Relaxed structures from a DFT study of these cases:
- atomic P on the W(110) surface; 1.8 P atoms/nm²
- subsurface interstitial P under the W(110) surface; 1.8 P atoms/nm²
- inward diffusion of P at the W(110) surface; 1.8 P atoms/nm²
- outward diffusion of P at the W(110) surface; 1.8 P atoms/nm²
- the transition state for diffusion of P into the W(110) surface; 1.8 P atoms/nm²

They can include metastable forms, forms that only their symmetry keeps from distorting, and reference structures, such as a clean host or a free molecule. Many lattices were held, and may come from another functional. Learned potentials proposed many of the starting structures, and made any amorphous part.

A slab (1 P and 48 W atoms), relaxed in rev-vdW-DF2 with the first 16 atoms held:
49
Lattice="7.7703 0 0 -2.5901 7.3259 0 0 0 24.7" pbc="T T F"
W 0 0 5.5
W 2.59 0.916 5.5
W 5.18 1.831 5.5
W 0 2.747 5.5
W 2.59 3.663 5.5
W 5.18 4.579 5.5
W 0 5.494 5.5
W 2.59 6.41 5.5
W 3.885 0 7.743
W 6.475 0.916 7.743
W 1.295 1.831 7.743
W 3.885 2.747 7.743
W -1.295 3.663 7.743
W 1.295 4.579 7.743
W 3.885 5.494 7.743
W -1.295 6.41 7.743
W 0 0 9.984
W 2.59 0.916 9.993
W 5.179 1.832 9.988
W 0.001 2.747 9.993
W 2.59 3.663 9.986
W 5.18 4.579 9.993
W 0.001 5.494 9.988
W 2.591 6.41 9.993
W 3.885 -0.001 12.22
W 6.475 0.915 12.229
W 1.293 1.829 12.233
W 3.884 2.747 12.231
W -1.295 3.662 12.22
W 1.295 4.578 12.231
W 3.886 5.496 12.233
W -1.296 6.41 12.229
W 5.199 1.818 14.447
W -0.019 5.507 14.447
W 0 -0.001 14.498
W 2.595 0.925 14.492
W 0.007 2.755 14.492
W 2.59 3.662 14.478
W 5.173 4.57 14.492
W 2.585 6.4 14.492
W 6.484 0.909 16.639
W -1.295 3.662 16.632
W -1.304 6.415 16.639
W 1.295 7.325 16.632
W 1.31 1.852 16.714
W 3.953 2.698 16.657
W 1.226 4.626 16.657
W 3.869 5.472 16.714
P 2.59 3.663 18.382

A slab (1 P and 48 W atoms), relaxed in rev-vdW-DF2 with the first 16 atoms held:
49
Lattice="7.7703 0 0 -2.5901 7.3259 0 0 0 24.7" pbc="T T F"
W 0 0 5.5
W 2.59 0.916 5.5
W 5.18 1.831 5.5
W 0 2.747 5.5
W 2.59 3.663 5.5
W 5.18 4.579 5.5
W 0 5.494 5.5
W 2.59 6.41 5.5
W 3.885 0 7.743
W 6.475 0.916 7.743
W 1.295 1.831 7.743
W 3.885 2.747 7.743
W -1.295 3.663 7.743
W 1.295 4.579 7.743
W 3.885 5.494 7.743
W -1.295 6.41 7.743
W 0 0.002 9.99
W 2.592 0.915 9.993
W 5.182 1.832 9.99
W 0.001 2.749 9.981
W 2.588 3.662 9.992
W 5.179 4.58 9.993
W 0 5.492 9.993
W 2.589 6.409 9.989
W 3.883 0.006 12.221
W 6.48 0.922 12.225
W 1.296 1.828 12.229
W 3.878 2.752 12.226
W 6.472 3.663 12.229
W 1.294 4.577 12.237
W 3.891 5.494 12.221
W -1.289 6.405 12.227
W 2.604 6.429 14.433
W 2.569 0.932 14.453
W 5.157 1.834 14.487
W -0.011 2.731 14.469
W 2.586 3.684 14.514
W 5.203 4.564 14.454
W 0.022 5.498 14.514
W -2.58 7.305 14.487
W 3.895 0.002 16.641
W 1.269 1.781 16.604
W 6.439 3.621 16.603
W 3.884 5.504 16.641
W 6.456 0.885 16.71
W 3.881 2.733 16.679
P 1.134 4.35 16.68
W -1.306 6.4 16.679
W 2.12 5.748 18.33

A slab (1 P and 48 W atoms), relaxed in rev-vdW-DF2 with the first 16 atoms held:
49
Lattice="7.7703 0 0 -2.5901 7.3259 0 0 0 24.7" pbc="T T F"
W 0 0 5.5
W 2.59 0.916 5.5
W 5.18 1.831 5.5
W 0 2.747 5.5
W 2.59 3.663 5.5
W 5.18 4.579 5.5
W 0 5.494 5.5
W 2.59 6.41 5.5
W 3.885 0 7.743
W 6.475 0.916 7.743
W 1.295 1.831 7.743
W 3.885 2.747 7.743
W -1.295 3.663 7.743
W 1.295 4.579 7.743
W 3.885 5.494 7.743
W -1.295 6.41 7.743
W -0.043 2.778 9.945
W 2.633 6.38 9.945
W 7.763 0.004 10.009
W 2.59 0.916 9.978
W 5.187 1.828 10.009
W 2.584 3.668 10.009
W 5.18 4.579 10.008
W 0.006 5.489 10.009
P 2.59 0.916 12.338
W 6.475 0.916 12.311
W 0.859 2.14 12.289
W 3.924 2.802 12.312
W 6.417 3.704 12.304
W 1.295 4.579 12.311
W 3.943 5.453 12.304
W -1.334 6.356 12.312
W 1.732 7.017 12.289
W 7.762 0.002 14.62
W 5.189 1.829 14.62
W 2.585 3.67 14.62
W 5.18 4.579 14.623
W 0.005 5.487 14.62
W 2.591 0.916 14.691
W -0.039 2.775 14.683
W 2.629 6.382 14.683
W 6.475 0.916 16.799
W 1.287 1.837 16.822
W 3.885 2.749 16.787
W 6.46 3.674 16.814
W 1.295 4.579 16.799
W 3.899 5.485 16.815
W -1.296 6.41 16.787
W 1.302 7.321 16.823

A slab (1 P and 48 W atoms), relaxed in rev-vdW-DF2 with the first 16 atoms held:
49
Lattice="7.7703 0 0 -2.5901 7.3259 0 0 0 24.7" pbc="T T F"
W 0 0 5.5
W 2.59 0.916 5.5
W 5.18 1.831 5.5
W 0 2.747 5.5
W 2.59 3.663 5.5
W 5.18 4.579 5.5
W 0 5.494 5.5
W 2.59 6.41 5.5
W 3.885 0 7.743
W 6.475 0.916 7.743
W 1.295 1.831 7.743
W 3.885 2.747 7.743
W -1.295 3.663 7.743
W 1.295 4.579 7.743
W 3.885 5.494 7.743
W -1.295 6.41 7.743
W 7.768 0.001 9.989
W 2.589 0.916 9.991
W 5.177 1.83 9.993
W 0.001 2.747 9.985
W 2.589 3.664 9.989
W 5.178 4.58 9.992
W 0 5.498 9.993
W 2.591 6.41 9.989
W 6.479 0.92 12.225
W 1.294 1.831 12.224
W 3.89 2.743 12.224
W 6.468 3.668 12.226
W 1.291 4.574 12.225
W 3.881 5.497 12.24
W -1.29 6.406 12.224
W 1.31 7.315 12.242
W 2.569 0.93 14.443
W 7.758 0.001 14.474
W 5.168 1.828 14.487
W -0.002 2.748 14.468
W 2.584 3.674 14.474
W 5.184 4.576 14.482
W -0.001 5.506 14.487
W 2.611 6.395 14.489
W 3.818 0.047 16.638
W 3.853 2.699 16.618
W -1.26 6.456 16.618
W 6.475 0.87 16.68
W 1.286 1.837 16.667
W -1.165 3.57 16.667
W 1.337 4.592 16.68
P 4.549 5.025 16.912
W 2.911 6.181 18.072

A slab (1 P and 48 W atoms), relaxed in rev-vdW-DF2 with the first 16 atoms held:
49
Lattice="7.7703 0 0 -2.5901 7.3259 0 0 0 24.7" pbc="T T F"
W 0 0 5.5
W 2.59 0.916 5.5
W 5.18 1.831 5.5
W 0 2.747 5.5
W 2.59 3.663 5.5
W 5.18 4.579 5.5
W 0 5.494 5.5
W 2.59 6.41 5.5
W 3.885 0 7.743
W 6.475 0.916 7.743
W 1.295 1.831 7.743
W 3.885 2.747 7.743
W -1.295 3.663 7.743
W 1.295 4.579 7.743
W 3.885 5.494 7.743
W -1.295 6.41 7.743
W 0.005 0 9.982
W 2.597 0.911 9.989
W 5.18 1.834 9.983
W -0.001 2.748 9.994
W 2.592 3.659 9.981
W 5.172 4.585 9.999
W -0.002 5.495 9.983
W 2.592 6.409 9.999
W 3.885 0.002 12.231
W 6.487 0.92 12.222
W 1.297 1.831 12.202
W 3.885 2.745 12.234
W -1.289 3.66 12.205
W 1.296 4.566 12.222
W 3.877 5.501 12.227
W -1.292 6.411 12.235
W 0.029 2.728 14.437
W 5.21 4.561 14.431
P 2.475 6.533 14.388
W -0.001 0.01 14.465
W 2.571 0.931 14.487
W 5.199 1.839 14.47
W 2.585 3.659 14.463
W 0.007 5.478 14.468
W 3.803 5.554 16.522
W 3.854 0.028 16.577
W 6.488 0.952 16.616
W 1.267 4.559 16.609
W 1.281 1.841 16.665
W 3.889 2.79 16.72
W -1.275 3.653 16.661
W -1.331 6.394 16.72
W 5.064 4.671 18.411
